Relaxed structures from a DFT study of interstitial N at the coincidence interface of NiAl(110) with Ta-terminated WC-type TaN(0001)

They can include metastable forms and reference structures, such as a clean host or a free molecule. Learned potentials proposed many of the starting structures, and made any amorphous part.

A slab (Al78N61Ni78Ta80), relaxed in r2SCAN with the first 66 atoms held:
297
Lattice="-8.5906 8.0993 0 -5.7271 -12.149 0 0 0 34.22" pbc="T T F"
N -5.776 -12.077 13.678
N -7.926 -10.06 13.691
N -5.057 -9.253 13.666
N -7.192 -7.238 13.715
N -4.347 -6.405 13.658
N -9.377 -5.212 13.719
N -6.496 -4.389 13.7
N -3.619 -3.574 13.664
N -11.529 -3.186 13.681
N -8.662 -2.391 13.712
N -5.774 -1.571 13.706
N -2.891 -0.736 13.701
N -10.801 -0.348 13.687
N -7.946 0.446 13.712
N -5.075 1.257 13.721
N -10.095 2.502 13.665
N -7.24 3.281 13.685
N -4.354 4.089 13.689
N -9.35 5.323 13.689
N -6.504 6.116 13.692
Ta -6.258 -10.439 15.127
Ta -10.57 -6.49 15.116
Ta -4.807 -4.744 15.087
Ta -12.706 -4.4 15.136
Ta -1.972 -3.976 15.134
Ta -4.045 -1.955 15.143
Ta -12.017 -1.556 15.139
Ta -1.183 -1.141 15.142
Ta -11.3 1.288 15.13
Ta -8.502 2.066 15.136
Ta -8.389 -8.433 15.154
Ta -5.473 -7.631 15.151
Ta -7.681 -5.612 15.211
Ta -9.924 -3.611 15.167
Ta -6.971 -2.798 15.161
Ta -9.159 -0.771 15.153
Ta -6.274 0.002 15.209
Ta -3.388 0.92 15.209
Ta -5.632 2.887 15.154
Ta -7.689 4.861 15.161
Ni -6.776 -7.657 17.292
Ni -6.16 -3.87 17.343
Ni -3.618 -3.742 17.341
Ni -8.66 -3.427 17.311
Ni -9.226 4.608 17.335
Al -5 -9.488 17.447
Ni -9.249 -7.402 17.401
Al -4.876 -5.99 17.439
Ni -12.14 -3.371 17.392
Ni -11.786 0.283 17.415
Ni -0.622 0.339 17.368
Ni -8.971 0.642 17.386
Ni -6.026 4.74 17.429
Al -7.783 -9.829 17.483
Al -10.506 -5.218 17.467
Al -10.401 -1.681 17.462
Al -2.237 -1.731 17.526
Al -7.613 -1.33 17.498
Al -10.517 2.52 17.458
Al -7.501 2.811 17.491
Al -7.726 6.531 17.461
Al -5.051 -1.598 17.575
Ni -3.52 0.257 17.595
Ni -6.215 0.777 17.558
Al -4.656 2.576 17.6
Al -7.745 -5.571 17.841
N -11.498 -3.197 5.345
Ta -6.278 -10.473 6.517
Ta -8.405 -8.447 6.511
Ta -5.551 -7.63 6.503
Ta -10.545 -6.447 6.524
Ta -7.68 -5.623 6.509
Ta -4.825 -4.803 6.505
Ta -12.685 -4.389 6.453
Ta -1.963 -3.995 6.501
Ta -9.861 -3.585 6.455
Ta -6.958 -2.775 6.51
Ta -4.11 -1.97 6.505
Ta -11.978 -1.577 6.456
Ta -1.262 -1.166 6.504
Ta -9.104 -0.746 6.525
Ta -6.258 0.052 6.511
Ta -3.395 0.864 6.51
Ta -11.263 1.285 6.502
Ta -8.407 2.075 6.506
Ta -5.542 2.884 6.51
Ta -7.689 4.895 6.504
N -7.926 -10.07 7.974
N -5.069 -9.253 7.971
N -10.078 -8.042 7.976
N -7.213 -7.231 7.977
N -4.351 -6.419 7.969
N -9.355 -5.214 7.978
N -6.495 -4.399 7.976
N -3.634 -3.586 7.972
N -11.508 -3.186 7.984
N -8.638 -2.375 7.978
N -5.781 -1.565 7.98
N -2.918 -0.754 7.976
N -10.791 -0.344 7.973
N -0.061 0.052 7.971
N -7.93 0.453 7.976
N -5.066 1.268 7.981
N -10.077 2.484 7.972
N -7.214 3.291 7.976
N -9.364 5.316 7.97
N -6.5 6.12 7.974
Ta -6.259 -10.471 9.377
Ta -8.409 -8.446 9.386
Ta -5.546 -7.634 9.377
Ta -10.558 -6.422 9.383
Ta -7.694 -5.611 9.387
Ta -4.829 -4.798 9.376
Ta -12.707 -4.401 9.372
Ta -1.966 -3.991 9.375
Ta -9.837 -3.59 9.38
Ta -6.978 -2.778 9.386
Ta -4.114 -1.964 9.382
Ta -11.989 -1.56 9.372
Ta -1.249 -1.156 9.378
Ta -9.127 -0.757 9.385
Ta -6.261 0.056 9.391
Ta -3.398 0.868 9.388
Ta -11.273 1.273 9.374
Ta -8.409 2.079 9.381
Ta -5.546 2.889 9.387
Ta -7.693 4.915 9.378
N -5.78 -12.092 10.821
N -7.932 -10.067 10.83
N -5.066 -9.255 10.82
N -7.217 -7.229 10.833
N -4.352 -6.42 10.817
N -9.36 -5.21 10.836
N -6.505 -4.399 10.833
N -3.634 -3.58 10.82
N -11.51 -3.185 10.822
N -8.648 -2.378 10.834
N -5.783 -1.562 10.836
N -2.918 -0.747 10.831
N -10.795 -0.35 10.824
N -7.929 0.456 10.835
N -5.067 1.267 10.839
N -10.077 2.486 10.819
N -7.215 3.29 10.829
N -4.353 4.1 10.832
N -9.361 5.324 10.824
N -6.501 6.128 10.825
Ta -4.83 -4.795 12.25
Ta -6.259 -10.466 12.259
Ta -8.408 -8.446 12.274
Ta -5.544 -7.629 12.261
Ta -10.557 -6.429 12.267
Ta -7.694 -5.613 12.292
Ta -12.703 -4.4 12.258
Ta -1.963 -3.984 12.254
Ta -9.843 -3.593 12.274
Ta -6.981 -2.778 12.279
Ta -4.109 -1.957 12.271
Ta -11.988 -1.562 12.258
Ta -1.245 -1.15 12.266
Ta -9.127 -0.76 12.274
Ta -6.261 0.051 12.29
Ta -3.396 0.869 12.287
Ta -11.273 1.276 12.255
Ta -8.413 2.075 12.267
Ta -5.548 2.88 12.278
Ta -7.694 4.914 12.266
Ni -3.434 -5.672 19.428
Al -13.468 -3.56 19.447
Ni -11.995 -1.54 19.423
Ni -6.353 -9.677 19.49
Al -4.87 -7.684 19.482
Al -10.544 -7.568 19.539
Ni -11.954 -5.515 19.453
Al -4.856 -3.614 19.5
Al -2.027 -3.607 19.46
Al -10.519 -3.492 19.488
Ni -9.029 -1.502 19.508
Al -2.007 0.425 19.516
Al -10.501 0.479 19.459
Al -7.67 0.56 19.531
Ni -9.089 2.551 19.455
Al -7.677 4.61 19.463
Ni -9.185 6.548 19.459
Al -7.748 -7.635 19.557
Ni -6.206 -5.631 19.613
Al -7.642 -3.536 19.556
Ni -3.508 -1.572 19.588
Ni -6.282 -1.501 19.619
Al -4.859 0.505 19.599
Ni -3.383 2.484 19.603
Ni -6.215 2.578 19.572
Ni -9.198 -5.556 19.652
Al -4.84 -9.635 21.499
Ni -6.26 -7.596 21.541
Ni -12.019 -3.54 21.476
Ni -3.41 -3.532 21.521
Al -10.561 -1.541 21.504
Al -1.972 -1.541 21.54
Ni -11.973 0.467 21.48
Ni -9.135 0.491 21.534
Ni -0.544 0.484 21.518
Al -10.566 2.516 21.491
Al -7.719 2.53 21.541
Ni -9.143 4.544 21.467
Ni -6.281 4.525 21.529
Al -7.709 6.568 21.497
Al -7.69 -9.632 21.577
Ni -9.144 -7.587 21.588
Al -10.614 -5.571 21.582
Al -7.691 -5.583 21.583
Al -4.791 -5.596 21.56
Ni -9.135 -3.576 21.55
Ni -6.247 -3.577 21.577
Al -7.709 -1.536 21.588
Al -4.855 -1.528 21.608
Ni -6.286 0.513 21.602
Ni -3.401 0.483 21.591
Al -4.83 2.521 21.595
Al -4.815 -7.601 23.545
Al -13.424 -3.557 23.539
Al -10.589 -3.567 23.548
Al -1.962 -3.553 23.54
Al -10.575 0.487 23.543
Al -7.725 4.536 23.542
Ni -6.241 -9.621 23.57
Al -7.686 -7.603 23.577
Ni -12.031 -5.598 23.578
Ni -9.147 -5.591 23.598
Ni -6.247 -5.572 23.596
Ni -3.381 -5.57 23.57
Al -7.709 -3.563 23.578
Al -4.816 -3.552 23.58
Ni -11.999 -1.535 23.554
Ni -9.162 -1.548 23.579
Ni -6.277 -1.541 23.611
Ni -3.383 -1.515 23.597
Al -7.726 0.481 23.581
Al -4.839 0.496 23.597
Al -1.954 0.504 23.572
Ni -9.154 2.505 23.566
Ni -6.298 2.503 23.591
Ni -3.398 2.529 23.599
Al -4.861 4.536 23.58
Ni -9.124 6.577 23.567
Ni -6.252 -11.651 25.575
Al -7.686 -9.623 25.599
Al -4.829 -9.628 25.59
Ni -9.137 -7.607 25.573
Ni -6.244 -7.597 25.567
Al -10.587 -5.594 25.598
Al -7.7 -5.583 25.604
Al -4.817 -5.575 25.599
Ni -12.01 -3.562 25.567
Ni -9.157 -3.572 25.567
Ni -6.264 -3.559 25.577
Ni -3.383 -3.545 25.574
Al -10.578 -1.543 25.593
Al -7.719 -1.544 25.605
Al -4.832 -1.529 25.612
Al -1.958 -1.527 25.603
Ni -11.99 0.489 25.569
Ni -9.157 0.483 25.578
Ni -6.288 0.486 25.584
Ni -3.389 0.495 25.58
Al -10.565 2.518 25.597
Al -7.723 2.508 25.601
Al -4.845 2.512 25.605
Ni -9.138 4.539 25.565
Ni -6.298 4.525 25.572
Al -7.709 6.561 25.598
Ni -6.257 -9.629 27.51
Ni -12.009 -5.591 27.516
Ni -9.146 -5.59 27.505
Ni -6.257 -5.579 27.506
Ni -3.397 -5.58 27.518
Ni -12 -1.536 27.512
Ni -9.149 -1.541 27.512
Ni -6.278 -1.538 27.513
Ni -3.392 -1.529 27.516
Ni -9.144 2.509 27.52
Ni -6.285 2.509 27.511
Ni -3.399 2.517 27.506
Ni -9.127 6.569 27.521
Al -7.694 -7.606 27.683
Al -4.832 -7.604 27.695
Al -13.425 -3.558 27.699
Al -10.574 -3.567 27.694
Al -7.71 -3.564 27.686
Al -4.831 -3.553 27.689
Al -1.968 -3.556 27.699
Al -10.573 0.486 27.7
Al -7.712 0.483 27.697
Al -4.838 0.491 27.689
Al -1.966 0.499 27.696
Al -7.712 4.534 27.697
Al -4.846 4.533 27.685

A slab (Al78N61Ni78Ta80), relaxed in r2SCAN with the first 66 atoms held:
297
Lattice="-8.5906 8.0993 0 -5.7271 -12.149 0 0 0 34.22" pbc="T T F"
N -5.776 -12.077 13.678
N -7.926 -10.06 13.691
N -5.057 -9.253 13.666
N -7.192 -7.238 13.715
N -4.347 -6.405 13.658
N -9.377 -5.212 13.719
N -6.496 -4.389 13.7
N -3.619 -3.574 13.664
N -11.529 -3.186 13.681
N -8.662 -2.391 13.712
N -5.774 -1.571 13.706
N -2.891 -0.736 13.701
N -10.801 -0.348 13.687
N -7.946 0.446 13.712
N -5.075 1.257 13.721
N -10.095 2.502 13.665
N -7.24 3.281 13.685
N -4.354 4.089 13.689
N -9.35 5.323 13.689
N -6.504 6.116 13.692
Ta -6.258 -10.439 15.127
Ta -10.57 -6.49 15.116
Ta -4.807 -4.744 15.087
Ta -12.706 -4.4 15.136
Ta -1.972 -3.976 15.134
Ta -4.045 -1.955 15.143
Ta -12.017 -1.556 15.139
Ta -1.183 -1.141 15.142
Ta -11.3 1.288 15.13
Ta -8.502 2.066 15.136
Ta -8.389 -8.433 15.154
Ta -5.473 -7.631 15.151
Ta -7.681 -5.612 15.211
Ta -9.924 -3.611 15.167
Ta -6.971 -2.798 15.161
Ta -9.159 -0.771 15.153
Ta -6.274 0.002 15.209
Ta -3.388 0.92 15.209
Ta -5.632 2.887 15.154
Ta -7.689 4.861 15.161
Ni -6.776 -7.657 17.292
Ni -6.16 -3.87 17.343
Ni -3.618 -3.742 17.341
Ni -8.66 -3.427 17.311
Ni -9.226 4.608 17.335
Al -5 -9.488 17.447
Ni -9.249 -7.402 17.401
Al -4.876 -5.99 17.439
Ni -12.14 -3.371 17.392
Ni -11.786 0.283 17.415
Ni -0.622 0.339 17.368
Ni -8.971 0.642 17.386
Ni -6.026 4.74 17.429
Al -7.783 -9.829 17.483
Al -10.506 -5.218 17.467
Al -10.401 -1.681 17.462
Al -2.237 -1.731 17.526
Al -7.613 -1.33 17.498
Al -10.517 2.52 17.458
Al -7.501 2.811 17.491
Al -7.726 6.531 17.461
Al -5.051 -1.598 17.575
Ni -3.52 0.257 17.595
Ni -6.215 0.777 17.558
Al -4.656 2.576 17.6
Al -7.745 -5.571 17.841
N -3.954 -7.774 5.51
Ta -11.973 -1.606 6.441
Ta -11.111 1.246 6.447
Ta -6.309 -10.533 6.509
Ta -8.437 -8.472 6.515
Ta -5.653 -7.733 6.452
Ta -10.551 -6.416 6.508
Ta -7.687 -5.623 6.508
Ta -4.834 -4.767 6.505
Ta -12.706 -4.399 6.505
Ta -1.959 -4.004 6.505
Ta -9.835 -3.586 6.506
Ta -6.953 -2.792 6.521
Ta -4.111 -1.982 6.519
Ta -1.255 -1.178 6.506
Ta -9.044 -0.778 6.51
Ta -6.236 0.047 6.517
Ta -3.408 0.847 6.515
Ta -8.362 2.075 6.512
Ta -5.539 2.887 6.51
Ta -7.692 4.916 6.502
N -5.089 -9.269 7.949
N -11.509 -3.182 7.949
N -10.766 -0.349 7.948
N -7.251 -7.22 7.99
N -4.362 -6.404 7.963
N -12.224 -6.017 7.973
N -9.364 -5.207 7.976
N -6.499 -4.398 7.979
N -3.634 -3.588 7.975
N -8.634 -2.382 7.982
N -5.774 -1.568 7.991
N -2.921 -0.762 7.983
N -0.06 0.044 7.976
N -7.908 0.456 7.984
N -5.064 1.265 7.987
N -2.219 2.068 7.982
N -10.053 2.513 7.984
N -7.205 3.295 7.98
N -4.356 4.103 7.982
N -9.357 5.318 7.974
Ta -6.266 -10.473 9.378
Ta -8.416 -8.446 9.389
Ta -5.55 -7.633 9.358
Ta -10.559 -6.422 9.384
Ta -7.7 -5.611 9.39
Ta -4.829 -4.807 9.372
Ta -12.706 -4.396 9.377
Ta -1.961 -3.989 9.379
Ta -9.84 -3.587 9.383
Ta -6.976 -2.78 9.395
Ta -4.112 -1.968 9.391
Ta -11.989 -1.559 9.354
Ta -1.25 -1.159 9.383
Ta -9.12 -0.754 9.384
Ta -6.257 0.055 9.398
Ta -3.4 0.865 9.394
Ta -11.273 1.275 9.353
Ta -8.404 2.083 9.385
Ta -5.546 2.891 9.39
Ta -7.69 4.918 9.381
N -5.781 -12.091 10.821
N -5.065 -9.254 10.808
N -7.217 -7.229 10.832
N -4.351 -6.425 10.803
N -12.227 -6.019 10.826
N -9.362 -5.21 10.835
N -6.505 -4.401 10.835
N -3.633 -3.584 10.823
N -11.511 -3.181 10.818
N -8.648 -2.376 10.834
N -5.783 -1.565 10.842
N -2.917 -0.749 10.836
N -10.796 -0.35 10.81
N -7.928 0.456 10.837
N -5.067 1.267 10.844
N -2.206 2.081 10.833
N -10.079 2.485 10.817
N -7.215 3.292 10.832
N -4.354 4.101 10.835
N -9.359 5.324 10.825
Ta -4.83 -4.797 12.248
Ta -11.273 1.275 12.248
Ta -6.258 -10.465 12.258
Ta -8.407 -8.446 12.275
Ta -5.544 -7.63 12.255
Ta -10.557 -6.428 12.268
Ta -7.693 -5.613 12.293
Ta -12.703 -4.399 12.26
Ta -1.963 -3.985 12.254
Ta -9.843 -3.592 12.276
Ta -6.981 -2.779 12.282
Ta -4.109 -1.958 12.274
Ta -11.989 -1.56 12.253
Ta -1.245 -1.15 12.269
Ta -9.128 -0.759 12.273
Ta -6.261 0.051 12.293
Ta -3.396 0.869 12.289
Ta -8.413 2.075 12.268
Ta -5.548 2.88 12.28
Ta -7.694 4.914 12.268
Ni -3.434 -5.674 19.428
Al -13.468 -3.562 19.447
Ni -11.995 -1.541 19.423
Ni -6.353 -9.68 19.491
Al -4.87 -7.685 19.483
Al -10.544 -7.572 19.539
Ni -11.953 -5.517 19.454
Al -4.857 -3.617 19.5
Al -2.026 -3.609 19.461
Al -10.519 -3.494 19.489
Ni -9.029 -1.505 19.509
Al -2.007 0.422 19.516
Al -10.5 0.477 19.459
Al -7.67 0.557 19.531
Ni -9.088 2.548 19.455
Al -7.677 4.608 19.463
Ni -9.184 6.546 19.459
Al -7.748 -7.638 19.556
Ni -6.206 -5.634 19.613
Al -7.643 -3.539 19.557
Ni -3.509 -1.574 19.588
Ni -6.283 -1.506 19.619
Al -4.861 0.501 19.599
Ni -3.384 2.48 19.603
Ni -6.216 2.575 19.572
Ni -9.199 -5.559 19.652
Al -4.84 -9.64 21.499
Ni -6.261 -7.602 21.541
Ni -12.019 -3.545 21.476
Ni -3.41 -3.538 21.52
Al -10.561 -1.546 21.504
Al -1.972 -1.546 21.54
Ni -11.973 0.462 21.48
Ni -9.135 0.486 21.535
Ni -0.544 0.479 21.518
Al -10.566 2.51 21.492
Al -7.719 2.524 21.542
Ni -9.143 4.539 21.468
Ni -6.281 4.519 21.531
Al -7.709 6.563 21.498
Al -7.69 -9.638 21.577
Ni -9.144 -7.592 21.588
Al -10.614 -5.577 21.583
Al -7.692 -5.589 21.584
Al -4.792 -5.602 21.561
Ni -9.136 -3.582 21.552
Ni -6.247 -3.582 21.578
Al -7.709 -1.542 21.589
Al -4.855 -1.534 21.608
Ni -6.286 0.507 21.602
Ni -3.402 0.477 21.592
Al -4.831 2.515 21.596
Al -4.815 -7.61 23.545
Al -13.424 -3.567 23.539
Al -10.59 -3.576 23.55
Al -1.963 -3.562 23.54
Al -10.576 0.477 23.544
Al -7.725 4.526 23.543
Ni -6.242 -9.631 23.57
Al -7.686 -7.612 23.578
Ni -12.031 -5.609 23.579
Ni -9.147 -5.6 23.599
Ni -6.247 -5.581 23.597
Ni -3.381 -5.58 23.571
Al -7.709 -3.572 23.579
Al -4.816 -3.561 23.58
Ni -9.162 -1.558 23.579
Ni -6.277 -1.551 23.612
Ni -11.999 -1.545 23.555
Ni -3.383 -1.525 23.597
Al -7.726 0.471 23.583
Al -4.839 0.487 23.598
Al -1.954 0.495 23.573
Ni -9.154 2.495 23.567
Ni -6.298 2.494 23.592
Ni -3.398 2.52 23.599
Al -4.861 4.526 23.581
Ni -9.124 6.567 23.567
Al -7.686 -9.635 25.599
Al -4.829 -9.641 25.591
Ni -9.136 -7.619 25.574
Ni -6.244 -7.61 25.568
Al -10.587 -5.606 25.599
Al -7.699 -5.595 25.605
Al -4.817 -5.587 25.599
Ni -12.01 -3.574 25.568
Ni -9.157 -3.584 25.568
Ni -6.263 -3.571 25.578
Ni -3.383 -3.557 25.574
Al -10.579 -1.555 25.594
Al -7.719 -1.556 25.606
Al -4.832 -1.541 25.613
Al -1.958 -1.539 25.603
Ni -11.99 0.477 25.57
Ni -9.158 0.47 25.579
Ni -6.287 0.474 25.584
Ni -3.388 0.483 25.581
Ni -0.526 0.486 25.575
Al -10.565 2.506 25.598
Al -7.723 2.495 25.602
Al -4.844 2.5 25.606
Ni -9.139 4.526 25.566
Ni -6.298 4.513 25.573
Al -7.71 6.548 25.599
Ni -6.257 -9.643 27.511
Ni -12.01 -5.605 27.517
Ni -9.146 -5.603 27.506
Ni -6.257 -5.592 27.507
Ni -3.397 -5.594 27.519
Ni -9.149 -1.555 27.513
Ni -6.278 -1.551 27.514
Ni -12.001 -1.55 27.513
Ni -3.392 -1.542 27.517
Ni -9.145 2.495 27.521
Ni -6.285 2.496 27.512
Ni -3.399 2.504 27.507
Ni -9.128 6.555 27.522
Al -7.694 -7.619 27.684
Al -4.833 -7.618 27.696
Al -13.425 -3.572 27.7
Al -10.574 -3.58 27.694
Al -7.71 -3.577 27.687
Al -4.831 -3.567 27.69
Al -1.969 -3.569 27.7
Al -10.574 0.473 27.701
Al -7.713 0.469 27.698
Al -4.838 0.478 27.69
Al -1.966 0.485 27.697
Al -7.712 4.521 27.698
Al -4.846 4.52 27.686

A slab (Al78N61Ni78Ta80), relaxed in r2SCAN with the first 66 atoms held:
297
Lattice="-8.5906 8.0993 0 -5.7271 -12.149 0 0 0 34.22" pbc="T T F"
N -5.776 -12.077 13.678
N -7.926 -10.06 13.691
N -5.057 -9.253 13.666
N -7.192 -7.238 13.715
N -4.347 -6.405 13.658
N -9.377 -5.212 13.719
N -6.496 -4.389 13.7
N -3.619 -3.574 13.664
N -11.529 -3.186 13.681
N -8.662 -2.391 13.712
N -5.774 -1.571 13.706
N -2.891 -0.736 13.701
N -10.801 -0.348 13.687
N -7.946 0.446 13.712
N -5.075 1.257 13.721
N -10.095 2.502 13.665
N -7.24 3.281 13.685
N -4.354 4.089 13.689
N -9.35 5.323 13.689
N -6.504 6.116 13.692
Ta -6.258 -10.439 15.127
Ta -10.57 -6.49 15.116
Ta -4.807 -4.744 15.087
Ta -12.706 -4.4 15.136
Ta -1.972 -3.976 15.134
Ta -4.045 -1.955 15.143
Ta -12.017 -1.556 15.139
Ta -1.183 -1.141 15.142
Ta -11.3 1.288 15.13
Ta -8.502 2.066 15.136
Ta -8.389 -8.433 15.154
Ta -5.473 -7.631 15.151
Ta -7.681 -5.612 15.211
Ta -9.924 -3.611 15.167
Ta -6.971 -2.798 15.161
Ta -9.159 -0.771 15.153
Ta -6.274 0.002 15.209
Ta -3.388 0.92 15.209
Ta -5.632 2.887 15.154
Ta -7.689 4.861 15.161
Ni -6.776 -7.657 17.292
Ni -6.16 -3.87 17.343
Ni -3.618 -3.742 17.341
Ni -8.66 -3.427 17.311
Ni -9.226 4.608 17.335
Al -5 -9.488 17.447
Ni -9.249 -7.402 17.401
Al -4.876 -5.99 17.439
Ni -12.14 -3.371 17.392
Ni -11.786 0.283 17.415
Ni -0.622 0.339 17.368
Ni -8.971 0.642 17.386
Ni -6.026 4.74 17.429
Al -7.783 -9.829 17.483
Al -10.506 -5.218 17.467
Al -10.401 -1.681 17.462
Al -2.237 -1.731 17.526
Al -7.613 -1.33 17.498
Al -10.517 2.52 17.458
Al -7.501 2.811 17.491
Al -7.726 6.531 17.461
Al -5.051 -1.598 17.575
Ni -3.52 0.257 17.595
Ni -6.215 0.777 17.558
Al -4.656 2.576 17.6
Al -7.745 -5.571 17.841
Ta -6.258 -10.475 6.503
Ta -8.406 -8.45 6.508
Ta -5.543 -7.64 6.502
Ta -10.552 -6.427 6.508
Ta -7.691 -5.615 6.509
Ta -4.827 -4.804 6.502
Ta -12.7 -4.401 6.503
Ta -1.962 -3.995 6.5
Ta -9.836 -3.592 6.508
Ta -6.974 -2.78 6.509
Ta -4.111 -1.969 6.506
Ta -11.984 -1.566 6.502
Ta -1.247 -1.16 6.503
Ta -9.12 -0.757 6.507
Ta -6.257 0.054 6.511
Ta -3.395 0.864 6.509
Ta -11.268 1.269 6.5
Ta -8.404 2.077 6.505
Ta -5.541 2.887 6.509
Ta -7.688 4.913 6.504
N -5.781 -12.094 7.971
N -7.931 -10.069 7.976
N -5.066 -9.259 7.97
N -7.215 -7.234 7.976
N -4.35 -6.424 7.968
N -12.223 -6.021 7.973
N -9.361 -5.211 7.978
N -6.5 -4.399 7.976
N -3.634 -3.587 7.97
N -11.507 -3.186 7.973
N -8.645 -2.376 7.978
N -5.783 -1.565 7.979
N -2.918 -0.753 7.975
N -10.791 -0.351 7.971
N -7.928 0.458 7.977
N -5.066 1.268 7.98
N -10.076 2.485 7.969
N -7.212 3.293 7.975
N -4.35 4.103 7.978
N -9.36 5.32 7.97
Ta -6.262 -10.47 9.376
Ta -8.41 -8.447 9.384
Ta -5.546 -7.635 9.376
Ta -10.557 -6.424 9.383
Ta -7.694 -5.612 9.387
Ta -4.831 -4.8 9.374
Ta -12.704 -4.398 9.377
Ta -1.965 -3.99 9.373
Ta -9.841 -3.589 9.384
Ta -6.978 -2.778 9.386
Ta -4.114 -1.965 9.381
Ta -11.988 -1.563 9.375
Ta -1.249 -1.155 9.378
Ta -9.125 -0.754 9.383
Ta -6.262 0.056 9.389
Ta -3.398 0.868 9.387
Ta -11.272 1.273 9.372
Ta -8.409 2.08 9.379
Ta -5.546 2.889 9.386
Ta -7.693 4.916 9.378
N -5.781 -12.09 10.821
N -7.933 -10.067 10.83
N -5.067 -9.255 10.82
N -7.216 -7.228 10.834
N -4.351 -6.42 10.815
N -9.36 -5.211 10.836
N -6.505 -4.399 10.831
N -3.634 -3.581 10.818
N -11.509 -3.185 10.825
N -8.648 -2.376 10.834
N -5.784 -1.563 10.836
N -2.918 -0.748 10.831
N -10.793 -0.349 10.823
N -7.93 0.457 10.834
N -5.067 1.267 10.839
N -10.078 2.487 10.818
N -7.216 3.291 10.829
N -4.353 4.099 10.832
N -9.36 5.325 10.822
N -6.499 6.127 10.825
Ta -4.83 -4.795 12.249
Ta -6.259 -10.466 12.259
Ta -8.408 -8.447 12.274
Ta -5.544 -7.629 12.261
Ta -10.557 -6.429 12.267
Ta -7.693 -5.613 12.292
Ta -12.704 -4.401 12.261
Ta -1.963 -3.984 12.253
Ta -9.843 -3.593 12.277
Ta -6.981 -2.778 12.279
Ta -4.11 -1.957 12.27
Ta -11.988 -1.561 12.26
Ta -1.245 -1.15 12.267
Ta -9.127 -0.759 12.274
Ta -6.261 0.051 12.289
Ta -3.397 0.869 12.286
Ta -11.273 1.277 12.254
Ta -8.413 2.075 12.266
Ta -5.548 2.88 12.277
Ta -7.694 4.914 12.266
Ni -3.437 -5.677 19.425
Al -13.469 -3.56 19.447
Ni -11.992 -1.537 19.421
Ni -6.361 -9.676 19.493
Al -4.876 -7.685 19.473
Al -10.545 -7.569 19.543
Ni -11.951 -5.513 19.453
Al -4.858 -3.616 19.498
Al -2.025 -3.607 19.46
Al -10.515 -3.492 19.487
Ni -9.025 -1.5 19.507
Al -2.011 0.424 19.52
Al -10.494 0.48 19.451
Al -7.663 0.561 19.532
Ni -9.081 2.55 19.456
Al -7.673 4.61 19.467
Ni -9.185 6.548 19.459
Al -7.756 -7.637 19.556
Ni -6.211 -5.633 19.611
Al -7.643 -3.536 19.555
Ni -3.511 -1.573 19.589
Ni -6.282 -1.502 19.62
Al -4.859 0.505 19.604
Ni -3.389 2.482 19.611
Ni -6.211 2.578 19.578
Ni -9.197 -5.557 19.653
Al -4.836 -9.64 21.483
Ni -6.268 -7.608 21.527
Ni -12.012 -3.546 21.476
Ni -3.416 -3.527 21.521
Al -10.553 -1.54 21.494
Al -1.972 -1.541 21.537
Ni -11.973 0.468 21.454
Ni -9.127 0.501 21.522
Ni -0.549 0.483 21.52
Al -10.57 2.52 21.476
Ni -9.138 4.544 21.47
Ni -6.273 4.526 21.544
Al -7.708 6.568 21.494
Al -7.702 -9.636 21.588
Ni -9.149 -7.588 21.599
Al -10.608 -5.573 21.583
Al -7.69 -5.587 21.583
Al -4.798 -5.597 21.55
Ni -9.13 -3.579 21.556
Ni -6.252 -3.575 21.581
Al -7.71 -1.534 21.587
Al -4.86 -1.528 21.61
Ni -6.279 0.514 21.615
Ni -3.409 0.48 21.607
Al -7.707 2.533 21.55
Al -4.83 2.521 21.616
Ni -6.219 -9.625 23.544
Al -4.812 -7.601 23.519
Ni -3.389 -5.573 23.545
Al -13.415 -3.563 23.532
Al -10.583 -3.567 23.549
Al -1.97 -3.549 23.532
Ni -11.991 -1.533 23.528
Al -10.578 0.485 23.518
Ni -9.175 2.507 23.538
Al -7.721 4.534 23.549
Al -7.686 -7.607 23.58
Ni -12.021 -5.597 23.569
Ni -9.138 -5.585 23.598
Ni -6.246 -5.575 23.59
Al -7.709 -3.564 23.589
Al -4.823 -3.552 23.578
Ni -9.161 -1.545 23.572
Ni -6.286 -1.547 23.612
Ni -3.392 -1.521 23.588
Al -7.725 0.483 23.584
Al -4.843 0.497 23.631
Al -1.956 0.503 23.579
Ni -6.284 2.504 23.635
Ni -3.412 2.524 23.647
Al -4.854 4.532 23.611
Ni -9.123 6.575 23.563
Ni -6.214 -7.584 25.541
Ni -11.99 0.487 25.541
Ni -6.228 -11.671 25.563
Al -7.618 -9.623 25.553
Al -4.808 -9.641 25.561
Ni -9.122 -7.621 25.61
Al -10.577 -5.621 25.593
Al -7.683 -5.582 25.615
Al -4.804 -5.558 25.581
Ni -12.001 -3.6 25.571
Ni -9.161 -3.597 25.588
Ni -6.258 -3.537 25.596
Ni -3.391 -3.512 25.576
Al -10.591 -1.564 25.576
Al -7.734 -1.549 25.616
Al -4.84 -1.505 25.607
Al -1.966 -1.514 25.597
Ni -9.187 0.466 25.552
Ni -6.3 0.498 25.623
Ni -3.387 0.512 25.617
Al -10.586 2.526 25.567
Al -7.788 2.506 25.552
Ni -6.295 4.504 25.608
Ni -9.161 4.556 25.554
Al -7.699 6.543 25.592
Al -4.842 2.51 25.717
Ni -6.197 -9.634 27.502
Ni -11.984 -5.663 27.526
Ni -9.155 -5.647 27.518
Ni -3.377 -5.563 27.507
Ni -6.194 -5.544 27.502
Ni -12.02 -1.559 27.501
Ni -9.21 -1.581 27.508
Ni -6.268 -1.488 27.526
Ni -3.416 -1.464 27.526
Ni -9.203 2.507 27.508
Ni -9.126 6.564 27.509
Ni -6.657 2.491 27.583
Ni -3.018 2.527 27.587
Al -4.799 -7.594 27.684
Al -7.573 -7.543 27.689
Al -13.388 -3.599 27.7
Al -10.579 -3.611 27.707
Al -7.71 -3.567 27.683
Al -4.824 -3.515 27.704
Al -2.004 -3.523 27.7
Al -7.833 0.414 27.705
Al -10.605 0.471 27.689
Al -1.865 0.453 27.707
Al -4.844 0.564 27.713
Al -4.839 4.452 27.711
Al -7.806 4.571 27.709
N -4.837 2.508 27.958
